Relaxed crystal structures

Mn3Se2S (P-6m2), relaxed in r2SCAN+rVV10:
{"group": "P-6m2", "cell": {"a": 3.696, "c": 9.533}, "sites": [["Mn", "1a", 0, 0, 0], ["Mn", "2h", "1/3", "2/3", 0.3455], ["Se", "2i", "2/3", "1/3", 0.177], ["S", "1b", 0, 0, 0.5]]}

Mn3Se2S (P-3m1), relaxed in r2SCAN+rVV10:
{"group": "P-3m1", "cell": {"a": 3.76, "c": 9.179}, "sites": [["Mn", "1a", 0, 0, 0], ["Mn", "2d", "2/3", "1/3", 0.3449], ["Se", "2d", "1/3", "2/3", 0.1713], ["S", "1b", 0, 0, 0.5]]}

Mn3Se2S (P63/mmc), relaxed in r2SCAN+rVV10:
{"group": "P6_3/mmc", "cell": {"a": 3.722, "c": 18.54}, "sites": [["Mn", "2a", 0, 0, 0], ["Mn", "4e", 0, 0, 0.1708], ["Se", "4f", "2/3", "1/3", 0.0852], ["S", "2c", "1/3", "2/3", 0.25]]}

Mn3Se2S (Cmc21), relaxed in r2SCAN+rVV10:
{"group": "Cmc2_1", "cell": {"a": 12.205, "b": 6.937, "c": 6.627}, "sites": [["Mn", "4a", 0, 0.3448, 0.005], ["Mn", "8b", 0.3393, 0.3251, -0.0151], ["S", "4a", 0, 0.3373, 0.3663], ["Se", "8b", 0.3357, 0.3311, 0.3653]]}

Mn3Se2S (Cc), relaxed in r2SCAN+rVV10:
{"group": "Cc", "cell": {"a": 7.023, "b": 12.07, "c": 7.019, "beta": 110.09}, "sites": [["S", "4a", 0, 0.0813, 0], ["Se", "4a", -0.0022, 0.4162, -0.0015], ["Se", "4a", 0, 0.7526, -0.0019], ["Mn", "4a", 0.1158, 0.0763, 0.3636], ["Mn", "4a", 0.1376, 0.4162, 0.3798], ["Mn", "4a", 0.1199, 0.7574, 0.3789]]}

Mn3Se2S (Cmcm), relaxed in r2SCAN+rVV10:
{"group": "Cmcm", "cell": {"a": 3.725, "b": 19.382, "c": 6.161}, "sites": [["Mn", "4a", 0, 0, 0], ["Mn", "8f", 0, 0.3279, 0.0024], ["Se", "4c", 0, 0.1138, 0.25], ["Se", "4c", 0, 0.4424, 0.25], ["S", "4c", 0, 0.7769, 0.25]]}

Mn3Se2S (Pmmn), relaxed in r2SCAN+rVV10:
{"group": "Pmmn", "origin": 2, "cell": {"a": 11.18, "b": 6.165, "c": 6.456}, "sites": [["Mn", "4e", 0.25, -0.0076, 0.751], ["Mn", "8g", 0.5779, 0.0011, 0.7624], ["S", "4f", 0.5835, 0.25, 0.0835], ["Se", "2a", 0.25, 0.25, 0.0791], ["Se", "4f", 0.0837, 0.25, 0.582], ["Se", "2b", 0.75, 0.25, 0.5896]]}

Mn3Se2S (R-3m), relaxed in r2SCAN+rVV10:
{"group": "R-3m", "cell": {"a": 3.744, "c": 27.555}, "sites": [["Mn", "3a", 0, 0, 0], ["Mn", "6c", 0, 0, 0.1149], ["Se", "6c", 0, 0, 0.2763], ["S", "3b", 0, 0, 0.5]]}
